Relaxed point defects in NaInMg2Te4 (I-42m)

Each is one defect in a periodic cell, named by the atoms that it adds and removes. Nearby atoms may have rearranged, and its site needn't be the most stable one. Unless it was free, the lattice is the bulk crystal's, which may come from another functional.

One Na vacancy (In12Mg24Na11Te48, charge -1), relaxed in r2SCAN+rVV10:
95
Lattice="10.0854 10.0854 6.2581 10.0854 -10.0854 -6.2581 -6.7236 6.7236 -12.5162" pbc="T T T"
Te 4.959 -1.755 -17.315
Mg 3.401 -0.071 -15.731
Te 4.953 -4.952 -14.179
Te 1.765 -1.759 -14.176
Te 4.958 1.74 -14.208
Te -1.807 1.808 -14.156
In -3.439 3.439 -12.552
In 3.363 -3.354 -12.536
Na 6.747 0.017 -12.516
In 3.369 3.335 -12.545
In 10.162 3.436 -12.481
Te 11.844 5.118 -11.053
Te 4.961 -1.767 -10.866
Te 1.765 1.765 -10.872
Te 8.531 1.801 -10.87
Te 4.952 4.942 -10.879
Te -1.788 4.963 -10.868
Te 1.761 8.501 -10.861
Te 8.513 8.499 -10.858
Te 8.489 -4.986 -10.834
Mg 13.405 3.437 -9.467
Mg 10.168 6.69 -9.475
Mg -3.443 6.769 -9.473
Mg 6.721 -3.371 -9.381
Mg 3.36 -0.003 -9.389
Mg 10.084 0.011 -9.378
Mg -0.019 3.369 -9.407
Mg 6.739 3.361 -9.393
Mg 3.356 6.717 -9.396
Mg -0.013 10.099 -9.37
Mg 6.744 10.091 -9.394
Te 8.351 5.14 -7.95
Te 5.163 -5.158 -7.893
Te 1.595 -1.593 -7.902
Te 8.304 -1.585 -7.893
Te 5.125 1.604 -7.91
Te 11.877 1.616 -7.93
Te 1.584 5.126 -7.913
Te -1.622 8.296 -7.934
Te 5.136 8.31 -7.925
Te 1.589 11.873 -7.918
Te 8.48 -8.482 -7.716
In 6.799 -6.795 -6.293
Na 3.381 -3.373 -6.253
In 13.473 0.031 -6.256
Na -3.366 3.371 -6.28
Na 10.093 3.368 -6.272
In -0.036 6.705 -6.258
In 6.748 6.716 -6.283
Na 3.36 10.095 -6.274
Na 10.072 10.097 -6.287
Na 10.098 -3.372 -6.248
In 6.694 0 -6.234
Na 3.342 3.354 -6.238
Te 8.314 -5.142 -4.602
Te 5.099 -1.581 -4.565
Te 11.866 -1.568 -4.609
Te 1.584 1.592 -4.594
Te 8.312 1.604 -4.605
Te 15.076 1.595 -4.575
Te 5.141 5.138 -4.618
Te 11.862 5.137 -4.603
Te 1.573 8.311 -4.617
Te 8.319 8.319 -4.611
Te 5.122 11.872 -4.609
Mg 6.714 -3.379 -3.138
Mg 13.465 -3.356 -3.127
Mg 10.087 0.011 -3.123
Mg 6.705 3.357 -3.111
Mg 13.463 3.368 -3.123
Mg 3.346 6.714 -3.128
Mg 10.087 6.728 -3.127
Mg 6.707 10.098 -3.147
Mg 3.272 -0.042 -3.041
Mg 16.887 0.041 -3.046
Mg -0.047 3.286 -3.045
Te 8.492 -1.775 -1.662
Te 15.236 -1.77 -1.658
Te 4.926 1.771 -1.659
Te 1.766 4.937 -1.659
Te 4.953 8.49 -1.656
Te 8.493 11.67 -1.661
Te 11.676 1.787 -1.636
Te 8.486 4.964 -1.645
Na 6.713 0.007 -0.018
Na 13.47 0.003 0.002
In 3.283 3.29 0.04
In 10.09 3.393 0.028
Na 6.703 6.715 0.034
In 10.078 10.083 0.02
Te 4.915 4.917 1.648
Te 11.677 4.987 1.691
Te 8.485 8.483 1.662
Mg 10.128 6.801 3.215
Te 11.68 8.483 4.805
